Relaxed surfaces of VZn6Ti (Fm-3m)

Miller indices refer to the conventional cell with roughly a = 7.7 Å. A slab's termination, or an adsorbate's site, needn't be the most stable one. Unless it was free, the lattice is the bulk crystal's, which may come from another functional.

A (111) slab (6 Ti, 6 V and 36 Zn atoms), relaxed in r2SCAN with the first 16 atoms held:
48
Lattice="5.4276 0 0 0 9.4698 0 0 0 25.8191" pbc="T T F"
Zn 0 1.693 11.798
Ti 2.714 1.693 11.798
Zn 1.357 4.06 11.798
Zn 4.071 4.06 11.798
Ti 0 6.427 11.798
Zn 2.714 6.427 11.798
Zn 1.357 8.795 11.798
Zn 4.071 8.795 11.798
V 0 0.137 14.021
Zn 2.714 0.137 14.021
Zn 1.357 2.505 14.021
Zn 4.071 2.505 14.021
Zn 0 4.872 14.021
V 2.714 4.872 14.021
Zn 1.357 7.239 14.021
Zn 4.071 7.239 14.021
Ti 0 0.061 7.326
Zn 2.714 0.089 7.321
Zn 0 4.824 7.321
Ti 2.714 4.796 7.326
Zn 1.369 2.437 7.351
Zn 4.059 2.437 7.351
Zn 1.345 7.172 7.351
Zn 4.082 7.172 7.351
Zn 1.344 0.882 9.574
Zn 4.083 0.882 9.574
V 0 3.268 9.582
Zn 2.714 3.271 9.581
Zn 1.37 5.617 9.574
Zn 4.058 5.617 9.574
Zn 0 8.006 9.581
V 2.714 8.002 9.582
Zn 1.341 0.94 16.206
Zn 4.087 0.94 16.206
Zn 2.714 3.314 16.219
Zn 1.373 5.675 16.206
Zn 4.054 5.675 16.206
Zn 0 8.048 16.219
Ti 0 3.326 16.367
Ti 2.714 8.061 16.367
V 2.714 1.698 18.31
V 0 6.433 18.31
Zn 0 1.675 18.532
Zn 2.714 6.409 18.532
Zn 1.404 4.107 18.554
Zn 4.023 4.107 18.554
Zn 1.31 8.842 18.554
Zn 4.118 8.842 18.554

A (100) slab (4 Ti, 4 V and 24 Zn atoms, net moment 2.1 μB), relaxed in r2SCAN with the first 16 atoms held:
32
Lattice="5.4276 0 0 0 5.4276 0 0 0 28.2799" pbc="T T F"
V 0 0 11.23
Zn 2.714 0 11.23
Zn 0 2.714 11.23
Ti 2.714 2.714 11.23
Zn 1.357 1.357 13.17
Zn 4.071 1.357 13.17
Zn 1.357 4.071 13.17
Zn 4.071 4.071 13.17
Ti 0 0 15.11
Zn 2.714 0 15.11
Zn 0 2.714 15.11
V 2.714 2.714 15.11
Zn 1.357 1.357 17.05
Zn 4.071 1.357 17.05
Zn 1.357 4.071 17.05
Zn 4.071 4.071 17.05
Zn 2.714 0 7.329
Zn 0 2.714 7.329
Ti 0 0 7.352
V 2.714 2.714 7.464
Zn 1.338 1.338 9.319
Zn 4.09 1.338 9.319
Zn 1.338 4.09 9.319
Zn 4.09 4.09 9.319
V 0 0 18.94
Zn 2.714 0 18.931
Zn 0 2.714 18.931
Ti 2.714 2.714 19.069
Zn 1.34 1.34 20.811
Zn 4.087 1.34 20.811
Zn 1.34 4.087 20.811
Zn 4.087 4.087 20.811

A (110) slab (4 Ti, 4 V and 24 Zn atoms), relaxed in r2SCAN:
32
Lattice="5.4276 0 0 0 7.76 0 0 0 25.5552" pbc="T T F"
Zn 1.279 5.744 7.452
Zn 4.148 5.744 7.452
Zn 0 3.816 8.622
Zn 0 7.74 8.684
Ti 2.714 7.669 8.704
V 2.714 4.003 8.849
Zn 1.361 1.935 9.913
Zn 4.066 1.935 9.913
Zn 1.353 5.876 10.181
Zn 4.075 5.876 10.181
Ti 0 3.867 11.342
V 0 0.048 11.421
Zn 2.714 0.031 11.446
Zn 2.714 3.894 11.473
Zn 1.372 1.952 12.722
Zn 4.056 1.952 12.722
Zn 1.342 5.832 12.833
Zn 4.086 5.832 12.833
Zn 0 0.014 14.082
Zn 0 3.911 14.109
V 2.714 3.927 14.133
Ti 2.714 7.748 14.213
Zn 1.361 1.996 15.374
Zn 4.067 1.996 15.374
Zn 1.353 5.815 15.641
Zn 4.075 5.815 15.641
V 0 0.122 16.705
Ti 0 3.789 16.852
Zn 2.714 3.86 16.87
Zn 2.714 7.696 16.933
Zn 1.434 1.864 18.103
Zn 3.993 1.864 18.103

A (311) slab (10 Ti, 10 V and 60 Zn atoms), relaxed in r2SCAN with the first 32 atoms held:
80
Lattice="9.4698 0 0 -3.248 10.4204 0 0 0 25.1248" pbc="T T F"
Zn -0.743 2.564 10.825
Zn 3.991 2.564 10.825
Ti -1.555 5.169 10.825
Zn 3.179 5.169 10.825
Zn -2.367 7.774 10.825
Zn 2.367 7.774 10.825
Ti -3.179 10.379 10.825
Zn 1.555 10.379 10.825
Zn 2.436 0.666 11.983
Zn 7.171 0.666 11.983
V 1.624 3.271 11.983
Zn 6.359 3.271 11.983
Zn 0.812 5.876 11.983
Zn 5.547 5.876 11.983
V 0 8.481 11.983
Zn 4.735 8.481 11.983
Zn 0.069 1.373 13.142
Ti 4.803 1.373 13.142
Zn -0.743 3.978 13.142
Zn 3.991 3.978 13.142
Zn -1.555 6.583 13.142
Ti 3.179 6.583 13.142
Zn -2.367 9.188 13.142
Zn 2.367 9.188 13.142
Zn 2.436 2.079 14.3
Zn 7.171 2.079 14.3
Zn 1.624 4.684 14.3
V 6.359 4.684 14.3
Zn 0.812 7.29 14.3
Zn 5.547 7.29 14.3
Zn 0 9.895 14.3
V 4.735 9.895 14.3
V 1.657 0.414 7.544
Zn 6.332 0.427 7.473
Zn 0.682 2.976 7.494
Zn 5.488 3.072 7.471
V 0.033 5.624 7.544
Zn 4.708 5.638 7.473
Zn -0.942 8.186 7.494
Zn 3.864 8.282 7.471
Zn 8.671 1.105 8.442
Zn 7.844 3.714 8.442
Ti 3.121 3.755 8.441
Zn 7.047 6.315 8.442
Zn 6.22 8.925 8.442
Ti 1.497 8.965 8.441
Zn 4.003 1.164 8.468
Zn 2.379 6.374 8.468
Zn 1.656 1.852 9.721
V 6.359 1.858 9.714
Zn 0.833 4.469 9.734
Zn 5.526 4.46 9.737
Zn 0.032 7.062 9.721
V 4.735 7.069 9.714
Zn -0.791 9.68 9.734
Zn 3.902 9.671 9.737
Zn 0.863 0.176 15.421
Zn 5.645 0.167 15.442
Zn -0.761 5.386 15.421
Zn 4.021 5.378 15.442
Ti 0.076 2.79 15.497
Zn 4.802 2.825 15.456
Ti -1.548 8 15.497
Zn 3.177 8.036 15.456
V 3.315 0.898 16.557
Zn 2.461 3.505 16.597
V 1.691 6.109 16.557
Zn 0.837 8.715 16.597
Zn 8.038 0.908 16.721
Zn 7.223 3.534 16.728
Zn 6.414 6.118 16.721
Zn 5.599 8.744 16.728
Zn 1.021 1.572 17.678
Zn 5.689 1.638 17.66
Zn 0.184 4.292 17.695
Zn -0.603 6.782 17.678
Zn 4.065 6.848 17.66
Zn -1.44 9.502 17.695
Ti 4.74 4.216 17.776
Ti 3.116 9.426 17.776
